Relaxed structures from a DFT study of MoOCl4 adsorbed on Mo(110) precovered with 14.3 Zn per nm²

They can include metastable forms and reference structures, such as a clean host or a free molecule. Learned potentials proposed many of the starting structures, and made any amorphous part.

A slab (Cl4Mo65OZn16, net moment 0.3 μB), relaxed in rev-vdW-DF2 with the first 32 atoms held:
86
Lattice="10.9074 0 0 -3.6358 10.2836 0 0 0 27.5" pbc="T T F"
Mo 0 0 6
Mo 2.727 0 6
Mo 5.454 0 6
Mo 8.181 0 6
Mo -0.909 2.571 6
Mo 1.818 2.571 6
Mo 4.545 2.571 6
Mo 7.272 2.571 6
Mo -1.818 5.142 6
Mo 0.909 5.142 6
Mo 3.636 5.142 6
Mo 6.363 5.142 6
Mo -2.727 7.713 6
Mo 0 7.713 6
Mo 2.727 7.713 6
Mo 5.454 7.713 6
Mo 0.909 1.285 8.226
Mo 3.636 1.285 8.226
Mo 6.363 1.285 8.226
Mo 9.089 1.285 8.226
Mo 0 3.856 8.226
Mo 2.727 3.856 8.226
Mo 5.454 3.856 8.226
Mo 8.181 3.856 8.226
Mo -0.909 6.427 8.226
Mo 1.818 6.427 8.226
Mo 4.545 6.427 8.226
Mo 7.272 6.427 8.226
Mo -1.818 8.998 8.226
Mo 0.909 8.998 8.226
Mo 3.636 8.998 8.226
Mo 6.363 8.998 8.226
Mo 8.172 0.006 10.449
Mo -2.719 7.707 10.449
Mo 5.455 7.715 10.443
Mo 7.27 10.282 10.442
Mo 2.723 0.003 10.452
Mo 5.445 0.007 10.455
Mo -0.905 2.569 10.452
Mo 1.818 2.571 10.472
Mo 4.533 2.579 10.474
Mo 7.262 2.577 10.455
Mo -1.809 5.136 10.455
Mo 0.92 5.134 10.474
Mo 3.636 5.142 10.472
Mo 6.359 5.144 10.452
Mo 0.009 7.706 10.455
Mo 2.73 7.71 10.452
Mo 9.075 1.275 12.615
Mo 8.181 3.857 12.616
Mo 7.286 6.438 12.615
Mo -1.823 8.981 12.615
Mo 0.909 8.998 12.615
Mo 3.641 9.016 12.615
Mo 6.363 8.998 12.582
Mo 0.896 1.267 12.663
Mo 3.628 1.281 12.689
Mo 6.355 1.291 12.662
Mo -0.002 3.847 12.689
Mo 2.727 3.857 12.73
Mo 5.455 3.865 12.689
Mo -0.901 6.422 12.662
Mo 1.826 6.432 12.689
Mo 4.558 6.446 12.663
Zn 8.133 0.034 14.84
Zn 1.777 2.512 14.826
Zn 9.928 2.51 14.8
Zn 7.308 2.6 14.811
Zn 9.054 5.111 14.811
Zn 3.678 5.2 14.825
Zn 6.435 5.201 14.8
Zn -2.678 7.678 14.84
Zn 0.017 7.756 14.811
Zn 2.76 7.799 14.8
Zn 5.522 7.808 14.791
Zn -0.941 10.196 14.8
Zn 1.802 10.239 14.811
Zn 7.204 10.187 14.791
Zn 4.578 2.547 14.865
Zn 0.876 5.165 14.865
Cl 1.411 1.993 17.216
Cl 4.046 5.716 17.215
Cl 4.64 2.503 17.319
Cl 0.818 5.206 17.319
Mo 2.729 3.855 17.981
O 2.73 3.855 19.636

A slab (Cl4Mo65OZn16), relaxed in rev-vdW-DF2 with the first 32 atoms held:
86
Lattice="10.9074 0 0 -3.6358 10.2836 0 0 0 27.5" pbc="T T F"
Mo 0 0 6
Mo 2.727 0 6
Mo 5.454 0 6
Mo 8.181 0 6
Mo -0.909 2.571 6
Mo 1.818 2.571 6
Mo 4.545 2.571 6
Mo 7.272 2.571 6
Mo -1.818 5.142 6
Mo 0.909 5.142 6
Mo 3.636 5.142 6
Mo 6.363 5.142 6
Mo -2.727 7.713 6
Mo 0 7.713 6
Mo 2.727 7.713 6
Mo 5.454 7.713 6
Mo 0.909 1.285 8.226
Mo 3.636 1.285 8.226
Mo 6.363 1.285 8.226
Mo 9.089 1.285 8.226
Mo 0 3.856 8.226
Mo 2.727 3.856 8.226
Mo 5.454 3.856 8.226
Mo 8.181 3.856 8.226
Mo -0.909 6.427 8.226
Mo 1.818 6.427 8.226
Mo 4.545 6.427 8.226
Mo 7.272 6.427 8.226
Mo -1.818 8.998 8.226
Mo 0.909 8.998 8.226
Mo 3.636 8.998 8.226
Mo 6.363 8.998 8.226
Mo 2.724 0.004 10.461
Mo 5.453 0 10.464
Mo -0.902 2.569 10.457
Mo 1.82 2.571 10.457
Mo 4.55 2.57 10.45
Mo 7.279 2.566 10.454
Mo -1.818 5.143 10.464
Mo 0.903 5.148 10.452
Mo 3.635 5.143 10.453
Mo 6.365 5.137 10.45
Mo -0.011 7.72 10.46
Mo 2.719 7.717 10.452
Mo 5.455 7.71 10.457
Mo 8.176 7.714 10.461
Mo -3.631 10.28 10.459
Mo 4.549 10.278 10.457
Mo 6.372 1.291 12.634
Mo 8.178 3.846 12.635
Mo 2.741 3.876 12.625
Mo 5.455 3.855 12.605
Mo 1.817 6.428 12.607
Mo 4.531 6.407 12.624
Mo 0.938 1.316 12.655
Mo 3.643 1.293 12.673
Mo 9.092 1.284 12.668
Mo 0.001 3.861 12.668
Mo -0.913 6.427 12.657
Mo 7.267 6.418 12.674
Mo -1.813 8.995 12.694
Mo 0.908 9.002 12.657
Mo 3.632 8.996 12.668
Mo 6.343 8.961 12.655
Zn 10.898 0.007 14.666
Zn 5.482 0.016 14.804
Zn 8.152 0.048 14.845
Zn 4.585 2.619 14.823
Zn 7.233 2.597 14.839
Zn 9.942 2.583 14.844
Zn 1.859 2.685 14.809
Zn 6.331 5.087 14.823
Zn 9.084 5.112 14.805
Zn 0.902 5.211 14.824
Zn 3.613 5.159 14.842
Zn 5.359 7.635 14.807
Zn 0.018 7.699 14.813
Zn 2.659 7.697 14.825
Zn 2.734 0.041 14.872
Zn 8.143 7.693 14.872
Cl 0.089 2.011 17.158
Cl 5.405 9.54 17.161
Cl 2.721 0.077 17.317
Cl 8.101 7.695 17.318
Mo -3.244 10.009 17.913
O -3.337 10.076 19.564

A slab (Cl4Mo65OZn16), relaxed in rev-vdW-DF2 with the first 32 atoms held:
86
Lattice="10.9074 0 0 -3.6358 10.2836 0 0 0 27.5" pbc="T T F"
Mo 0 0 6
Mo 2.727 0 6
Mo 5.454 0 6
Mo 8.181 0 6
Mo -0.909 2.571 6
Mo 1.818 2.571 6
Mo 4.545 2.571 6
Mo 7.272 2.571 6
Mo -1.818 5.142 6
Mo 0.909 5.142 6
Mo 3.636 5.142 6
Mo 6.363 5.142 6
Mo -2.727 7.713 6
Mo 0 7.713 6
Mo 2.727 7.713 6
Mo 5.454 7.713 6
Mo 0.909 1.285 8.226
Mo 3.636 1.285 8.226
Mo 6.363 1.285 8.226
Mo 9.089 1.285 8.226
Mo 0 3.856 8.226
Mo 2.727 3.856 8.226
Mo 5.454 3.856 8.226
Mo 8.181 3.856 8.226
Mo -0.909 6.427 8.226
Mo 1.818 6.427 8.226
Mo 4.545 6.427 8.226
Mo 7.272 6.427 8.226
Mo -1.818 8.998 8.226
Mo 0.909 8.998 8.226
Mo 3.636 8.998 8.226
Mo 6.363 8.998 8.226
Mo 7.268 2.577 10.45
Mo -0.905 10.278 10.45
Mo 0.003 0 10.453
Mo 1.813 2.572 10.451
Mo 4.538 2.578 10.452
Mo 9.996 2.571 10.453
Mo -1.816 5.143 10.456
Mo 0.914 5.134 10.463
Mo 3.631 5.145 10.468
Mo 6.352 5.15 10.458
Mo 0.011 7.705 10.458
Mo 2.732 7.71 10.468
Mo 5.448 7.72 10.463
Mo 8.179 7.712 10.456
Mo 1.824 10.277 10.452
Mo 4.55 10.282 10.451
Mo 0.902 1.274 12.608
Mo 3.63 1.268 12.608
Mo 6.369 1.303 12.608
Mo 9.097 1.297 12.608
Mo 8.178 3.853 12.626
Mo -0.912 6.42 12.64
Mo 7.275 6.435 12.64
Mo -1.815 9.002 12.626
Mo 2.715 3.844 12.684
Mo -0.003 3.853 12.676
Mo 5.453 3.856 12.667
Mo 1.809 6.412 12.692
Mo 4.554 6.442 12.692
Mo 0.909 8.999 12.667
Mo 3.648 9.01 12.684
Mo 6.366 9.002 12.676
Zn 0.058 0.027 14.829
Zn 5.491 0.086 14.785
Zn 8.226 0.101 14.806
Zn 1.771 2.47 14.806
Zn 4.507 2.486 14.785
Zn 9.94 2.545 14.829
Zn 7.239 2.573 14.829
Zn -1.814 5.137 14.817
Zn 3.713 5.101 14.797
Zn 6.474 5.127 14.802
Zn -0.113 7.728 14.802
Zn 8.176 7.718 14.817
Zn 2.648 7.755 14.797
Zn -0.877 10.282 14.829
Zn 0.915 5.102 14.886
Zn 5.447 7.753 14.887
Cl 4.422 4.545 17.154
Cl 1.938 8.309 17.154
Cl 1.2 5.135 17.336
Cl 5.158 7.719 17.337
Mo 3.18 6.427 17.97
O 3.179 6.426 19.625

A slab (Cl4Mo65OZn16), relaxed in rev-vdW-DF2 with the first 32 atoms held:
86
Lattice="10.9074 0 0 -3.6358 10.2836 0 0 0 27.5" pbc="T T F"
Mo 0 0 6
Mo 2.727 0 6
Mo 5.454 0 6
Mo 8.181 0 6
Mo -0.909 2.571 6
Mo 1.818 2.571 6
Mo 4.545 2.571 6
Mo 7.272 2.571 6
Mo -1.818 5.142 6
Mo 0.909 5.142 6
Mo 3.636 5.142 6
Mo 6.363 5.142 6
Mo -2.727 7.713 6
Mo 0 7.713 6
Mo 2.727 7.713 6
Mo 5.454 7.713 6
Mo 0.909 1.285 8.226
Mo 3.636 1.285 8.226
Mo 6.363 1.285 8.226
Mo 9.089 1.285 8.226
Mo 0 3.856 8.226
Mo 2.727 3.856 8.226
Mo 5.454 3.856 8.226
Mo 8.181 3.856 8.226
Mo -0.909 6.427 8.226
Mo 1.818 6.427 8.226
Mo 4.545 6.427 8.226
Mo 7.272 6.427 8.226
Mo -1.818 8.998 8.226
Mo 0.909 8.998 8.226
Mo 3.636 8.998 8.226
Mo 6.363 8.998 8.226
Mo 0.006 -0.001 10.45
Mo 8.183 0 10.457
Mo -0.91 2.572 10.453
Mo 1.821 2.566 10.45
Mo 4.544 2.572 10.463
Mo 7.265 2.577 10.452
Mo 0.91 5.14 10.457
Mo 3.632 5.143 10.461
Mo 6.352 5.149 10.46
Mo 9.082 5.146 10.452
Mo -2.728 7.713 10.463
Mo 0.005 7.707 10.457
Mo 2.731 7.71 10.459
Mo 5.451 7.716 10.461
Mo -0.901 10.278 10.454
Mo 1.825 10.281 10.457
Mo 0.91 1.285 12.605
Mo 3.634 1.275 12.634
Mo 9.104 1.305 12.625
Mo -0.014 3.836 12.624
Mo 8.179 3.858 12.607
Mo -1.809 9.004 12.634
Mo 6.364 1.29 12.668
Mo 2.722 3.847 12.673
Mo 5.45 3.856 12.657
Mo -0.913 6.425 12.668
Mo 1.798 6.39 12.655
Mo 4.549 6.424 12.694
Mo 7.271 6.431 12.657
Mo 0.911 8.997 12.669
Mo 3.665 9.029 12.655
Mo 6.37 9.006 12.674
Zn 2.718 7.719 14.666
Zn 0.042 0.048 14.823
Zn 2.691 0.025 14.839
Zn 5.399 0.012 14.845
Zn 8.225 0.113 14.809
Zn 1.787 2.515 14.823
Zn 4.54 2.54 14.805
Zn 7.265 2.639 14.824
Zn 9.977 2.587 14.842
Zn 0.816 5.062 14.808
Zn 6.382 5.127 14.813
Zn 9.023 5.125 14.825
Zn -2.698 7.728 14.804
Zn -0.027 7.76 14.846
Zn 3.6 5.12 14.872
Zn 5.463 7.752 14.871
Cl 0.862 6.971 17.16
Cl 2.823 9.723 17.155
Cl 3.556 5.122 17.317
Cl 5.452 7.784 17.317
Mo 3.122 7.437 17.911
O 3.029 7.506 19.562
